Relaxed structures: Cmcm Ca3VN3(001) on R-3m RbLuO2(10-11)

1 cell of Ca3VN3(001) on 2 of RbLuO2(10-11), with [1-10] along [01-1-1]; the film is strained by +3.2% and −2.9% in the plane and +0.3% along its normal. The learned potential PET-MAD placed the film on the substrate, for up to three pairs of terminations. DFT then relaxed up to 6 Å on each side of the interface, with the rest of the substrate held and the rest of the film rigid, and the same atoms of each slab alone.

The interface (27 Ca, 14 Lu, 27 N, 28 O, 14 Rb and 9 V atoms), relaxed in r2SCAN+rVV10:
119
Lattice="-1.6832 6.5175 0 -6.7329 0 0 0 0 57.6" pbc="T T F"
Rb -6.735 4.614 7.12
O -5.107 5.868 8.834
O -1.627 5.896 8.809
Lu -1.687 0.314 9.679
Lu -5.048 0.405 9.756
O -6.753 1.703 10.433
O -3.343 1.688 10.445
Rb -1.691 3.853 10.741
Rb -5.046 3.867 10.784
O -6.735 6.137 11.725
O -3.362 6.118 11.693
Lu -6.741 0.908 12.507
Lu -3.359 0.906 12.511
O -5.049 2.137 13.301
O -1.682 2.137 13.308
Rb -6.733 4.344 13.943
Rb -3.366 4.344 13.943
O -6.733 0.059 14.589
O -3.366 0.059 14.589
Lu -5.05 1.302 15.384
Lu -1.683 1.302 15.384
O -6.733 2.546 16.18
O -3.366 2.546 16.18
Rb -5.05 4.779 16.826
Rb -1.683 4.779 16.826
O -5.05 0.494 17.472
O -1.683 0.494 17.472
Lu -6.733 1.737 18.267
Lu -3.366 1.737 18.267
O -5.05 2.981 19.063
O -1.683 2.981 19.063
Rb -6.733 5.213 19.709
Rb -3.366 5.213 19.709
O -6.733 0.928 20.355
O -3.366 0.928 20.355
Lu -5.05 2.172 21.15
Lu -1.683 2.172 21.15
O -6.733 3.416 21.946
O -3.366 3.416 21.946
Rb -5.05 5.648 22.592
Rb -1.683 5.648 22.592
O -5.052 1.361 23.242
O -1.678 1.362 23.237
Lu -6.734 2.587 24.034
Lu -3.36 2.576 24.028
O -5.05 3.829 24.884
O -1.677 3.806 24.883
Rb -6.842 6.064 25.456
Rb -3.256 6.073 25.451
O -6.725 1.758 26.095
O -3.363 1.762 26.068
Lu -5.037 2.989 26.864
Lu -1.687 3.035 26.917
O -3.367 4.13 27.718
O -6.717 4.045 27.776
Rb -5.045 6.218 27.84
Ca -6.742 3.936 30.09
Ca -3.474 4.218 30.114
N -1.793 2.108 30.183
Ca -6.556 0.723 30.388
V -3.4 1.267 30.355
N -4.884 2.341 30.36
N -5.318 6.015 30.44
V -1.726 5.204 32.698
N -6.538 0.469 32.792
Ca -1.663 2.167 32.802
Ca -5.043 2.527 32.801
N -7.013 4.107 32.812
N -3.298 4.375 32.823
Ca -5.337 5.811 32.799
Ca -6.436 0.611 35.307
V -3.393 1.264 35.307
N -1.769 2.035 35.308
N -4.84 2.385 35.308
Ca -6.841 3.932 35.307
Ca -3.525 4.376 35.307
N -5.42 6.018 35.308
N -6.44 0.437 37.84
Ca -1.603 2.08 37.839
Ca -5.019 2.524 37.839
N -7.019 4.07 37.838
N -3.357 4.422 37.839
V -1.733 5.191 37.839
Ca -5.425 5.844 37.839
Ca -6.436 0.611 40.37
V -3.393 1.264 40.37
N -1.769 2.035 40.37
N -4.84 2.385 40.371
Ca -6.841 3.932 40.37
Ca -3.525 4.376 40.37
N -5.42 6.018 40.371
N -6.44 0.437 42.902
Ca -1.603 2.08 42.902
Ca -5.019 2.524 42.902
N -7.019 4.07 42.901
N -3.357 4.422 42.902
V -1.733 5.191 42.902
Ca -5.425 5.844 42.902
Ca -6.436 0.611 45.433
V -3.393 1.264 45.433
N -1.769 2.035 45.433
N -4.84 2.385 45.434
Ca -6.841 3.932 45.433
Ca -3.525 4.376 45.433
N -5.42 6.018 45.434
N -6.437 0.422 47.917
Ca -1.594 2.072 47.92
Ca -4.993 2.506 47.898
N -7.008 4.063 47.95
N -3.343 4.429 47.916
Ca -5.415 5.842 47.921
V -1.722 5.184 47.957
Ca -6.425 0.675 50.348
N -1.74 2.011 50.342
N -4.812 2.36 50.304
Ca -3.587 4.345 50.35
N -5.392 5.988 50.349
V -3.36 1.236 50.409
Ca -6.786 3.891 50.424

The strained slab of Cmcm Ca3VN3(001) alone (27 Ca, 27 N and 9 V atoms), relaxed in r2SCAN+rVV10:
63
Lattice="-1.6832 6.5175 0 -6.7329 0 0 0 0 33.6" pbc="T T F"
V -3.361 1.208 6.665
Ca -6.753 3.846 6.708
Ca -6.424 0.658 6.765
N -1.741 2.021 6.773
N -4.818 2.334 6.844
Ca -3.578 4.296 6.765
N -5.405 5.95 6.774
V -1.72 5.157 9.144
N -6.453 0.397 9.231
Ca -1.618 2.047 9.206
Ca -5 2.478 9.242
N -7.013 4.044 9.209
N -3.338 4.402 9.233
Ca -5.407 5.83 9.204
Ca -6.428 0.579 11.735
V -3.385 1.232 11.735
N -1.761 2.002 11.735
N -4.832 2.353 11.736
Ca -6.833 3.899 11.735
Ca -3.517 4.344 11.735
N -5.412 5.986 11.735
N -6.431 0.405 14.267
Ca -1.595 2.047 14.266
Ca -5.011 2.492 14.267
N -7.011 4.037 14.266
N -3.349 4.389 14.267
V -1.725 5.158 14.266
Ca -5.416 5.812 14.266
Ca -6.428 0.579 16.798
V -3.385 1.232 16.798
N -1.761 2.002 16.798
N -4.832 2.353 16.798
Ca -6.833 3.899 16.798
Ca -3.517 4.344 16.798
N -5.412 5.986 16.798
N -6.431 0.405 19.33
Ca -1.595 2.047 19.329
Ca -5.011 2.492 19.33
N -7.011 4.037 19.329
N -3.349 4.389 19.33
V -1.725 5.158 19.329
Ca -5.416 5.812 19.329
Ca -6.428 0.579 21.861
V -3.385 1.232 21.861
N -1.761 2.002 21.861
N -4.832 2.353 21.861
Ca -6.833 3.899 21.861
Ca -3.517 4.344 21.861
N -5.412 5.986 21.861
N -6.429 0.39 24.345
Ca -1.586 2.039 24.348
Ca -4.985 2.474 24.326
N -3.335 4.396 24.344
Ca -5.407 5.81 24.348
N -7 4.031 24.377
V -1.713 5.151 24.385
N -4.803 2.328 26.732
Ca -6.417 0.643 26.775
V -3.352 1.204 26.836
N -1.732 1.979 26.769
Ca -3.579 4.313 26.778
N -5.383 5.956 26.777
Ca -6.777 3.858 26.851
